Relaxed structures from a DFT study of Sc(C2H4)Cl2 adsorbed on Al/Sc-terminated Al3Sc(111)

They can include metastable forms and reference structures, such as a clean host or a free molecule. Learned potentials proposed many of the starting structures, and made any amorphous part.

A slab (Al48C2Cl2H4Sc17), relaxed in rev-vdW-DF2 with the first 32 atoms held:
73
Lattice="11.5808 0 0 -5.7904 10.0292 0 0 0 25" pbc="T T F"
Sc 0 0 6
Al 2.895 0 6
Sc 5.79 0 6
Al 8.686 0 6
Al -1.448 2.507 6
Al 1.448 2.507 6
Al 4.343 2.507 6
Al 7.238 2.507 6
Sc -2.895 5.015 6
Al 0 5.015 6
Sc 2.895 5.015 6
Al 5.79 5.015 6
Al -4.343 7.522 6
Al -1.448 7.522 6
Al 1.448 7.522 6
Al 4.343 7.522 6
Al 1.448 0.836 8.364
Al 4.343 0.836 8.364
Al 7.238 0.836 8.364
Al 10.133 0.836 8.364
Sc 0 3.343 8.364
Al 2.895 3.343 8.364
Sc 5.79 3.343 8.364
Al 8.686 3.343 8.364
Al -1.448 5.85 8.364
Al 1.448 5.85 8.364
Al 4.343 5.85 8.364
Al 7.238 5.85 8.364
Sc -2.895 8.358 8.364
Al 0 8.358 8.364
Sc 2.895 8.358 8.364
Al 5.79 8.358 8.364
Sc 2.878 1.686 10.69
Sc 8.679 1.7 10.671
Al -2.918 6.718 10.745
Sc -0.037 6.686 10.723
Al 2.909 6.658 10.714
Sc 5.807 6.68 10.697
Al 1.421 9.219 10.711
Al 0.002 1.695 10.82
Al 5.759 1.677 10.845
Al 7.173 4.142 10.774
Al -1.434 4.168 10.753
Al 1.427 4.159 10.825
Al 4.335 4.159 10.825
Al -4.348 9.219 10.818
Al 4.337 9.197 10.751
Al -1.498 9.188 10.9
Al 1.535 7.525 12.843
Al 8.636 0.035 12.937
Sc 8.656 5.017 13.039
Al 4.363 7.51 13.006
Al 2.809 0.049 13.215
Al 7.209 2.522 13.238
Al -1.467 2.565 13.165
Al -0.077 4.958 13.152
Al 5.792 4.963 13.203
Al -4.28 7.534 13.193
Al 1.418 2.519 13.282
Al 4.333 2.496 13.279
Sc 2.874 5.095 13.381
Al -1.473 7.506 13.361
Sc 0.053 9.877 13.421
Sc 5.672 10.001 13.381
C -0.66 8.218 15.207
Sc 2.731 8.413 15.212
H -0.344 7.188 15.459
H 5.93 0.202 15.642
C 0.486 9.166 15.575
H -1.595 8.423 15.76
Cl 2.63 5.997 15.853
Cl 4.748 9.734 15.867
H 0.82 8.983 16.623

A slab (Al48C2Cl2H4Sc17), relaxed in rev-vdW-DF2 with the first 32 atoms held:
73
Lattice="11.5808 0 0 -5.7904 10.0292 0 0 0 25" pbc="T T F"
Sc 0 0 6
Al 2.895 0 6
Sc 5.79 0 6
Al 8.686 0 6
Al -1.448 2.507 6
Al 1.448 2.507 6
Al 4.343 2.507 6
Al 7.238 2.507 6
Sc -2.895 5.015 6
Al 0 5.015 6
Sc 2.895 5.015 6
Al 5.79 5.015 6
Al -4.343 7.522 6
Al -1.448 7.522 6
Al 1.448 7.522 6
Al 4.343 7.522 6
Al 1.448 0.836 8.364
Al 4.343 0.836 8.364
Al 7.238 0.836 8.364
Al 10.133 0.836 8.364
Sc 0 3.343 8.364
Al 2.895 3.343 8.364
Sc 5.79 3.343 8.364
Al 8.686 3.343 8.364
Al -1.448 5.85 8.364
Al 1.448 5.85 8.364
Al 4.343 5.85 8.364
Al 7.238 5.85 8.364
Sc -2.895 8.358 8.364
Al 0 8.358 8.364
Sc 2.895 8.358 8.364
Al 5.79 8.358 8.364
Sc 2.896 1.67 10.715
Sc 8.678 1.682 10.706
Sc -0.017 6.681 10.7
Al 2.872 6.676 10.741
Sc 5.795 6.686 10.688
Al 4.343 9.218 10.736
Al 0.011 1.689 10.823
Al 5.776 1.707 10.779
Al -1.409 4.155 10.773
Al 1.437 4.157 10.821
Al 4.342 4.164 10.799
Al 7.205 4.16 10.762
Al -2.896 6.727 10.767
Al -4.33 9.204 10.8
Al -1.483 9.185 10.79
Al 1.468 9.179 10.764
Al 4.322 7.546 12.911
Al 8.658 0.03 13.096
Sc -2.885 5.015 13.056
Al 1.401 7.519 13.08
Sc 0.024 10.023 13.134
Al -1.429 2.54 13.209
Al 7.216 2.543 13.198
Al -0.018 4.979 13.206
Al 5.838 4.979 13.159
Al -4.283 7.508 13.168
Al 1.448 2.508 13.285
Al 4.36 2.524 13.259
Sc 2.911 5.084 13.328
Al -1.463 7.532 13.25
Al -2.899 10.011 13.268
Sc 5.733 9.985 13.338
Sc 3.151 8.196 15.35
H 0.07 9.494 15.47
H 7.067 0.844 15.878
Cl 3.209 5.788 15.86
Cl 5.223 9.428 15.882
C 1.006 9.822 15.953
C 1.559 9.006 16.913
H 1.125 8.023 17.129
H 2.272 9.407 17.641

A slab (Al48C2Cl2H4Sc17), relaxed in rev-vdW-DF2 with the first 32 atoms held:
73
Lattice="11.5808 0 0 -5.7904 10.0292 0 0 0 25" pbc="T T F"
Sc 0 0 6
Al 2.895 0 6
Sc 5.79 0 6
Al 8.686 0 6
Al -1.448 2.507 6
Al 1.448 2.507 6
Al 4.343 2.507 6
Al 7.238 2.507 6
Sc -2.895 5.015 6
Al 0 5.015 6
Sc 2.895 5.015 6
Al 5.79 5.015 6
Al -4.343 7.522 6
Al -1.448 7.522 6
Al 1.448 7.522 6
Al 4.343 7.522 6
Al 1.448 0.836 8.364
Al 4.343 0.836 8.364
Al 7.238 0.836 8.364
Al 10.133 0.836 8.364
Sc 0 3.343 8.364
Al 2.895 3.343 8.364
Sc 5.79 3.343 8.364
Al 8.686 3.343 8.364
Al -1.448 5.85 8.364
Al 1.448 5.85 8.364
Al 4.343 5.85 8.364
Al 7.238 5.85 8.364
Sc -2.895 8.358 8.364
Al 0 8.358 8.364
Sc 2.895 8.358 8.364
Al 5.79 8.358 8.364
Sc 2.9 1.687 10.695
Sc 8.684 1.689 10.707
Al -1.427 4.15 10.747
Al -2.902 6.71 10.731
Sc -0.031 6.672 10.687
Al 2.885 6.672 10.719
Al 0.016 1.702 10.768
Al 5.784 1.704 10.826
Al 1.437 4.16 10.776
Al 4.348 4.172 10.808
Al 7.196 4.174 10.765
Sc 5.777 6.715 10.792
Al -4.293 9.182 10.788
Al -1.452 9.209 10.805
Al 1.445 9.22 10.753
Al 4.312 9.2 10.762
Al 1.427 7.523 12.893
Sc 8.682 5.014 13.04
Al 8.75 0.044 13.096
Al -0.078 4.953 13.137
Sc -5.731 10.013 13.092
Al 2.98 0.042 13.168
Al 1.442 2.498 13.237
Al 7.233 2.545 13.209
Al 5.811 4.967 13.178
Al -1.519 7.505 13.187
Al 4.285 7.546 13.174
Al -4.289 7.565 13.249
Al -1.416 2.518 13.26
Al 4.368 2.525 13.273
Sc 2.842 5.045 13.269
Sc 0.083 9.998 13.348
C 6.274 8.434 14.959
H -5.311 9.536 15.165
C 4.925 7.81 15.306
Sc 2.532 8.065 15.288
H -4.504 8.086 15.636
H 5.058 6.798 15.723
Cl 2.411 5.649 15.787
Cl 0.711 9.595 15.913
H 4.48 8.431 16.14

A slab (Al48C2Cl2H4Sc17), relaxed in rev-vdW-DF2 with the first 32 atoms held:
73
Lattice="11.5808 0 0 -5.7904 10.0292 0 0 0 25" pbc="T T F"
Sc 0 0 6
Al 2.895 0 6
Sc 5.79 0 6
Al 8.686 0 6
Al -1.448 2.507 6
Al 1.448 2.507 6
Al 4.343 2.507 6
Al 7.238 2.507 6
Sc -2.895 5.015 6
Al 0 5.015 6
Sc 2.895 5.015 6
Al 5.79 5.015 6
Al -4.343 7.522 6
Al -1.448 7.522 6
Al 1.448 7.522 6
Al 4.343 7.522 6
Al 1.448 0.836 8.364
Al 4.343 0.836 8.364
Al 7.238 0.836 8.364
Al 10.133 0.836 8.364
Sc 0 3.343 8.364
Al 2.895 3.343 8.364
Sc 5.79 3.343 8.364
Al 8.686 3.343 8.364
Al -1.448 5.85 8.364
Al 1.448 5.85 8.364
Al 4.343 5.85 8.364
Al 7.238 5.85 8.364
Sc -2.895 8.358 8.364
Al 0 8.358 8.364
Sc 2.895 8.358 8.364
Al 5.79 8.358 8.364
Sc 2.893 1.68 10.714
Sc 8.681 1.681 10.692
Sc -0.01 6.682 10.705
Sc 5.797 6.681 10.695
Al 1.418 9.188 10.735
Al 4.361 9.184 10.741
Al 0.012 1.687 10.803
Al 5.774 1.691 10.809
Al -1.422 4.169 10.757
Al 1.423 4.156 10.773
Al 4.362 4.16 10.782
Al 7.2 4.163 10.768
Al -2.898 6.74 10.777
Al 2.893 6.719 10.763
Al -4.325 9.204 10.82
Al -1.472 9.199 10.829
Al 2.875 9.99 12.904
Sc -2.904 5.03 13.057
Sc 2.888 5.037 13.119
Al 1.426 7.489 13.098
Al 4.378 7.482 13.088
Al -1.446 2.583 13.164
Al 7.23 2.574 13.19
Al -0.02 4.977 13.189
Al 5.78 4.991 13.235
Al -4.308 7.535 13.203
Al -1.488 7.526 13.22
Al 2.884 0 13.28
Al 1.435 2.52 13.267
Al 4.349 2.53 13.27
Sc 0.063 10.006 13.345
Sc 5.718 10.014 13.331
Sc 2.899 8.671 15.348
H 3.28 5.349 15.476
H 1.491 5.726 15.896
Cl 0.793 9.84 15.882
Cl 4.937 9.957 15.853
C 2.541 6.006 15.963
C 2.987 6.893 16.915
H 4.059 6.997 17.123
H 2.294 7.319 17.648

A slab (Al48C2Cl2H4Sc17), relaxed in rev-vdW-DF2 with the first 32 atoms held:
73
Lattice="11.5808 0 0 -5.7904 10.0292 0 0 0 25" pbc="T T F"
Sc 0 0 6
Al 2.895 0 6
Sc 5.79 0 6
Al 8.686 0 6
Al -1.448 2.507 6
Al 1.448 2.507 6
Al 4.343 2.507 6
Al 7.238 2.507 6
Sc -2.895 5.015 6
Al 0 5.015 6
Sc 2.895 5.015 6
Al 5.79 5.015 6
Al -4.343 7.522 6
Al -1.448 7.522 6
Al 1.448 7.522 6
Al 4.343 7.522 6
Al 1.448 0.836 8.364
Al 4.343 0.836 8.364
Al 7.238 0.836 8.364
Al 10.133 0.836 8.364
Sc 0 3.343 8.364
Al 2.895 3.343 8.364
Sc 5.79 3.343 8.364
Al 8.686 3.343 8.364
Al -1.448 5.85 8.364
Al 1.448 5.85 8.364
Al 4.343 5.85 8.364
Al 7.238 5.85 8.364
Sc -2.895 8.358 8.364
Al 0 8.358 8.364
Sc 2.895 8.358 8.364
Al 5.79 8.358 8.364
Sc 2.897 1.671 10.715
Sc 8.681 1.689 10.7
Sc -0.013 6.687 10.706
Al 2.874 6.674 10.736
Sc 5.793 6.683 10.688
Al 4.34 9.218 10.741
Al 0.014 1.692 10.822
Al 5.78 1.707 10.79
Al -1.407 4.158 10.773
Al 1.439 4.16 10.823
Al 4.34 4.162 10.8
Al 7.202 4.159 10.767
Al -2.896 6.724 10.762
Al -4.33 9.202 10.799
Al -1.485 9.188 10.779
Al 1.47 9.183 10.764
Al 4.312 7.528 12.91
Al 8.665 0.042 13.081
Sc -2.89 5.005 13.056
Al 1.408 7.532 13.096
Sc 0.017 10.012 13.134
Al -1.426 2.541 13.206
Al -0.019 4.982 13.209
Al 5.833 4.97 13.168
Al -4.287 7.499 13.158
Al -1.489 7.524 13.199
Al 1.447 2.506 13.285
Al 4.357 2.52 13.268
Al 7.222 2.515 13.251
Sc 2.906 5.086 13.338
Al -2.901 10.005 13.259
Sc 5.739 9.98 13.328
Sc 3.165 8.216 15.35
H 6.285 0.198 15.472
Cl 3.127 5.806 15.882
H -0.091 8.492 15.889
Cl 5.282 9.366 15.859
C 0.683 9.255 15.958
C 1.669 9.19 16.914
H 8.092 0.031 17.124
H 1.684 8.376 17.646
